Relaxed structures from a DFT study of a Ge dangling bond (backed by two Ge and one Si) near the interface of SiO2 on relaxed Si0.25Ge0.75(001)

They can include metastable forms and reference structures, such as a clean host or a free molecule. Learned potentials proposed many of the starting structures, and made any amorphous part.

A reaction's end (Ge70H5O72Si66, net moment 1 μB), relaxed in HSE06:
213
Lattice="11.2212 0 0 0 11.2212 0 0.0683 0.5976 30.4881" pbc="T T T"
O 10.541 5.569 0.119
O 11.152 0.31 0.377
Ge 6.697 1.218 0.519
Ge 1.662 7.414 0.496
O 5.405 9.302 0.457
O 3.598 11.12 0.456
Si 4.795 4.834 0.743
Si 0.985 1.481 0.814
Si 6.688 6.375 0.752
Si 10.094 10.371 0.84
Si 9.63 4.483 0.913
Si 5.898 8.378 1.72
Si 2.777 0.378 1.822
Ge 2.908 5.825 1.892
Ge 8.357 0.207 2.037
Ge 5.674 2.952 1.958
Ge 0.106 8.644 1.978
Ge 11.072 3.038 2.117
Ge 8.317 5.747 2.35
Ge 4.177 1.603 3.345
Ge 1.468 4.41 3.349
Ge 4.309 7.278 3.292
Ge 7.058 9.826 3.328
Ge 1.594 10.031 3.323
Ge 9.87 7.274 3.437
Ge 9.726 1.603 3.529
Ge 7.015 4.196 3.617
Ge 5.599 11.309 4.694
Ge 0.05 0.14 4.755
Si 2.835 3.01 4.773
Ge 0.039 5.787 4.791
Ge 5.573 5.759 4.804
Si 2.927 8.632 4.755
Si 8.487 8.617 4.836
Si 8.45 2.942 5.004
Ge 1.444 1.599 6.148
Ge 1.485 7.229 6.131
Ge 7.006 1.488 6.199
Si 4.183 4.369 6.183
Si 9.869 4.385 6.215
Ge 7.07 7.176 6.155
Si 4.241 9.98 6.167
Si 9.867 9.985 6.178
Ge 2.857 0.162 7.555
Ge 0.036 2.987 7.582
Ge 5.598 2.965 7.559
Ge 2.829 5.777 7.573
Ge 8.468 5.77 7.588
Ge 0.038 8.6 7.567
Ge 5.642 8.6 7.55
Ge 8.474 11.346 7.589
Ge 4.214 1.585 9.021
Ge 9.848 1.578 9.003
Ge 7.059 4.336 8.992
Ge 1.447 4.364 9.015
Ge 4.232 7.201 8.985
Ge 9.841 7.202 9.014
Ge 1.464 9.977 9.008
Ge 7.063 9.955 9.01
Si 2.853 3 10.409
Si 8.477 2.973 10.39
Ge 11.223 5.744 10.412
Ge 5.619 5.756 10.383
Si 2.866 8.589 10.399
Si 8.443 8.591 10.403
Ge 0.034 11.379 10.422
Ge 5.647 11.381 10.411
Si 9.816 9.964 11.746
Ge 1.472 1.614 11.806
Ge 7.092 1.603 11.796
Si 9.827 4.331 11.783
Si 4.221 4.372 11.774
Ge 1.461 7.16 11.764
Ge 7.037 7.184 11.777
Si 4.247 9.965 11.762
Ge 8.431 5.725 13.149
Ge 11.189 8.547 13.093
Ge 11.249 3.013 13.222
Ge 5.665 3.058 13.164
Ge 2.836 5.72 13.21
Ge 5.593 8.575 13.195
Ge 2.917 11.388 13.158
Ge 8.494 11.368 13.187
Ge 1.401 9.959 14.424
Ge 4.349 1.61 14.582
Ge 9.849 1.604 14.638
Ge 9.842 7.093 14.557
Ge 4.146 7.192 14.645
Ge 7.095 9.923 14.582
Ge 1.455 4.348 14.731
Ge 7.007 4.461 14.688
Si 8.517 8.53 15.934
Si 2.666 8.599 15.927
Si 2.893 2.876 16.043
Si 8.438 3.021 15.991
Ge 0.096 11.352 15.95
Ge 5.767 11.372 15.999
Ge 11.246 5.822 16.136
Ge 5.578 5.921 16.146
Ge 3.778 10.378 17.031
Si 2.054 0.869 17.122
Si 10.321 9.518 17.105
Si 7.224 1.556 17.345
Si 0.836 7.838 17.264
Si 4.276 4.296 17.38
Si 7.077 7.385 17.433
Ge 9.921 4.203 17.488
H 10.941 3.157 17.965
O 8.42 0.911 18.299
O 7.772 6.274 18.381
Si 5.553 2.669 18.54
O 3.316 5.076 18.502
O 6.506 8.538 18.468
H 3.981 10.022 18.501
O 9.899 9.953 18.639
O 1.868 0.824 18.78
O 1.018 7.706 18.913
O 4.37 1.609 18.961
Si 8.898 5.493 19.231
Si 9.018 11.086 19.379
Si 2.941 1.593 19.716
O 0.916 5.223 19.656
Si 2.405 4.631 19.765
O 9.959 6.591 19.795
O 2.302 3.051 19.863
O 6.211 3.179 19.928
Si 0.337 6.7 19.982
Si 6.668 9.156 19.957
O 7.722 10.372 20.041
O 9.981 0.612 20.468
O 8.158 4.813 20.509
O 5.225 9.691 20.491
Si 6.715 4.26 20.993
O 7.157 8.011 21.01
O 5.6 5.427 21.064
O 3.206 0.998 21.177
O 3.007 5.136 21.163
O 3.994 7.518 21.285
O 0.681 7.145 21.49
Si 4.241 5.984 21.718
Si 4.44 9.002 21.738
Si 10.582 11.473 21.939
O 3.149 9.84 22.2
O 10.082 9.962 22.177
O 0.97 11.463 22.175
O 6.861 3.491 22.391
Si 2.577 11.353 22.372
Si 6.948 8.004 22.618
O 5.556 8.804 22.921
O 9.936 1.25 23.023
Si 0.519 6.904 23.075
O 6.903 6.494 23.173
O 4.225 5.834 23.326
O 11.039 5.489 23.401
O 8.163 8.692 23.375
Si 9.683 9.15 23.499
O 10.762 7.997 23.719
O 3.111 0.657 23.806
O 1.94 7.003 23.819
Si 6.59 3.047 23.912
O 5.223 2.214 24.065
O 7.75 2.015 24.344
Si 9.358 1.958 24.35
O 9.89 3.456 24.37
Si 3.217 6.306 24.502
Si 10.15 4.998 24.657
Si 7.181 5.923 24.666
O 6.577 4.42 24.793
O 8.78 5.833 24.836
O 9.688 10.066 24.791
Si 4.101 1.379 24.87
O 2.807 5.012 25.358
O 3.945 7.382 25.457
O 9.835 1.214 25.706
O 3.218 2.445 25.691
O 6.535 6.982 25.721
O 4.761 11.572 25.948
O 10.969 5.157 26.03
Si 10.245 10.905 26.007
O 0.634 10.768 26.123
Si 3.227 3.876 26.413
Si 5.203 7.59 26.451
O 5.235 9.157 26.875
O 4.652 4.198 27.095
Si 4.523 10.581 27.222
H 7.637 1.586 27.423
O 9.596 10.306 27.363
O 2.918 10.425 27.387
Si 1.438 11.018 27.51
O 2.184 3.835 27.618
Si 10.726 5.066 27.613
H 7.261 2.177 27.675
O 1.34 1.369 27.815
O 5.024 6.714 27.8
O 9.221 5.557 27.974
O 10.946 3.542 28.154
Si 5.235 5.168 28.24
O 0.571 6.079 28.303
Si 1.182 2.857 28.39
O 6.79 4.741 28.372
Si 10.31 9.753 28.703
O 0.648 10.222 28.678
O 5.051 11.167 28.657
O 10.345 8.155 28.87
Si 8.067 5.407 29.092
Si 0.163 7.074 29.517
O 4.514 4.991 29.674
O 7.537 6.808 29.761
O 9.51 10.387 29.947
O 1.567 2.832 29.95
O 8.662 4.448 30.276
Si 5.12 11.345 30.292
H 2.734 9.025 30.437

A reaction's end (Ge70H5O72Si66, net moment 1 μB), relaxed in HSE06:
213
Lattice="11.2212 0 0 0 11.2212 0 0.0683 0.5976 30.4881" pbc="T T T"
O 10.561 5.576 0.132
O 5.552 9.339 0.252
O 11.164 0.329 0.416
Ge 6.698 1.212 0.506
Ge 1.667 7.434 0.498
O 3.65 11.059 0.484
Si 4.768 4.806 0.735
Si 6.641 6.315 0.732
Si 1.015 1.487 0.828
H 7.955 8.778 0.827
Si 10.082 10.395 0.832
Si 9.643 4.484 0.911
Si 6.546 8.563 1.29
Si 2.8 0.348 1.82
Ge 2.909 5.838 1.892
Ge 5.664 2.935 1.951
Ge 0.084 8.647 1.966
Ge 8.337 0.199 2.067
Ge 11.085 3.042 2.126
Ge 8.296 5.735 2.336
Ge 4.168 1.599 3.344
Ge 1.58 10.02 3.32
Ge 1.463 4.422 3.364
Ge 4.246 7.187 3.447
Ge 9.848 7.271 3.423
Ge 7.006 9.821 3.354
Ge 9.721 1.609 3.526
Ge 7.01 4.182 3.613
Ge 5.555 11.299 4.714
Ge 0.034 0.134 4.752
Si 2.827 3.004 4.774
Ge 0.014 5.789 4.793
Si 2.876 8.627 4.8
Si 8.465 8.612 4.828
Ge 5.579 5.704 4.866
Si 8.438 2.931 5.006
Ge 1.428 1.592 6.146
Ge 6.992 1.472 6.202
Si 4.164 4.331 6.221
Si 9.849 4.38 6.22
Ge 1.442 7.215 6.166
Ge 7.064 7.171 6.169
Si 4.208 9.972 6.192
Si 9.847 9.976 6.176
Ge 2.831 0.161 7.572
Ge 5.587 2.936 7.583
Ge 0.022 2.982 7.582
Ge 2.811 5.766 7.586
Ge 8.456 5.765 7.601
Ge 5.624 8.592 7.559
Ge 11.223 8.597 7.589
Ge 8.459 11.336 7.593
Ge 4.194 1.57 9.043
Ge 9.832 1.574 9.004
Ge 7.043 4.33 9
Ge 1.428 4.355 9.026
Ge 4.214 7.195 8.993
Ge 9.817 7.195 9.036
Ge 7.045 9.95 9.017
Ge 1.437 9.973 9.02
Si 2.836 2.995 10.42
Si 8.463 2.97 10.395
Ge 11.208 5.739 10.423
Ge 5.601 5.751 10.39
Si 2.847 8.586 10.405
Si 8.42 8.587 10.417
Ge 5.632 11.37 10.425
Ge 11.234 11.378 10.432
Ge 1.453 1.611 11.815
Ge 7.075 1.602 11.8
Si 9.81 4.328 11.791
Si 4.204 4.37 11.781
Ge 1.444 7.158 11.772
Ge 7.015 7.18 11.787
Si 4.227 9.959 11.772
Si 9.796 9.963 11.754
Ge 11.172 8.546 13.098
Ge 11.232 3.013 13.229
Ge 5.649 3.058 13.169
Ge 2.82 5.72 13.216
Ge 8.414 5.724 13.155
Ge 5.574 8.573 13.205
Ge 2.899 11.387 13.165
Ge 8.476 11.37 13.193
Ge 1.382 9.959 14.429
Ge 4.332 1.612 14.586
Ge 9.83 1.605 14.643
Ge 9.825 7.094 14.561
Ge 7.076 9.927 14.586
Ge 1.438 4.351 14.736
Ge 6.99 4.463 14.692
Ge 4.127 7.192 14.654
Si 8.501 8.537 15.935
Si 2.648 8.601 15.933
Si 2.877 2.882 16.044
Si 8.422 3.026 15.994
Ge 0.076 11.354 15.953
Ge 5.749 11.375 16.003
Ge 11.231 5.827 16.14
Ge 5.563 5.925 16.15
Ge 3.759 10.382 17.034
Si 2.035 0.874 17.117
Si 10.303 9.522 17.11
Si 7.206 1.563 17.345
Si 0.819 7.843 17.269
Si 4.261 4.302 17.382
Si 7.061 7.396 17.432
Ge 9.906 4.209 17.49
H 10.925 3.163 17.969
O 8.406 0.916 18.291
O 7.765 6.291 18.381
Si 5.537 2.677 18.541
O 3.304 5.083 18.506
O 6.485 8.548 18.465
H 3.957 10.029 18.506
O 9.879 9.957 18.643
O 1.848 0.834 18.774
O 1.007 7.713 18.916
O 4.354 1.614 18.953
Si 8.888 5.505 19.229
Si 8.998 11.095 19.377
Si 2.925 1.599 19.709
O 0.905 5.23 19.66
Si 2.394 4.637 19.77
O 9.95 6.598 19.801
O 2.289 3.057 19.864
O 6.188 3.19 19.93
Si 0.328 6.707 19.988
Si 6.647 9.168 19.954
O 7.699 10.386 20.037
O 9.958 0.629 20.462
O 8.143 4.823 20.501
O 5.204 9.702 20.49
Si 6.701 4.275 20.988
O 7.14 8.023 21.004
O 5.588 5.443 21.063
O 3.192 0.995 21.163
O 2.997 5.138 21.168
O 3.972 7.528 21.279
O 0.679 7.151 21.495
Si 4.227 5.997 21.719
Si 4.419 9.01 21.736
Si 10.56 11.484 21.931
O 3.128 9.847 22.203
O 10.072 9.965 22.153
O 0.949 11.48 22.164
O 6.861 3.512 22.386
Si 2.555 11.362 22.361
Si 6.935 8.017 22.613
O 5.538 8.809 22.917
O 9.907 1.252 23.021
Si 0.512 6.913 23.08
O 6.904 6.506 23.168
O 4.217 5.857 23.327
O 11.036 5.496 23.403
O 8.148 8.714 23.365
Si 9.671 9.162 23.481
O 10.745 8.006 23.711
O 3.087 0.684 23.787
O 1.93 7.018 23.831
Si 6.574 3.071 23.904
O 5.193 2.257 24.037
O 7.72 2.026 24.345
Si 9.329 1.967 24.346
O 9.863 3.466 24.354
Si 3.209 6.316 24.509
Si 10.142 5.002 24.655
Si 7.181 5.941 24.663
Si 4.09 1.398 24.842
O 6.573 4.44 24.79
O 8.78 5.849 24.839
O 9.686 10.096 24.758
O 2.797 5.009 25.345
O 3.937 7.379 25.479
O 9.8 1.231 25.708
O 3.212 2.44 25.699
O 6.535 7.005 25.712
O 4.779 11.571 25.879
O 10.97 5.144 26.026
Si 10.236 10.924 25.984
O 0.629 10.818 26.085
Si 3.222 3.88 26.407
Si 5.207 7.599 26.459
O 5.233 9.17 26.88
O 4.651 4.208 27.074
Si 4.524 10.611 27.172
O 9.609 10.283 27.329
O 2.92 10.45 27.318
Si 1.443 11.039 27.47
O 2.188 3.847 27.621
Si 10.726 5.074 27.611
O 1.339 1.381 27.818
O 5.055 6.711 27.805
O 9.214 5.551 27.955
O 10.955 3.558 28.171
Si 5.246 5.155 28.23
O 0.554 6.11 28.294
Si 1.19 2.868 28.398
O 6.793 4.692 28.36
O 0.676 10.21 28.628
O 5.021 11.277 28.581
Si 10.329 9.775 28.682
O 10.333 8.184 28.917
Si 8.068 5.37 29.076
Si 0.162 7.091 29.525
O 4.508 4.973 29.659
O 7.508 6.746 29.749
H 7.494 2.366 29.778
O 9.554 10.496 29.885
O 1.585 2.834 29.956
Si 5.149 11.391 30.219
O 8.703 4.439 30.259
H 2.74 9.049 30.449
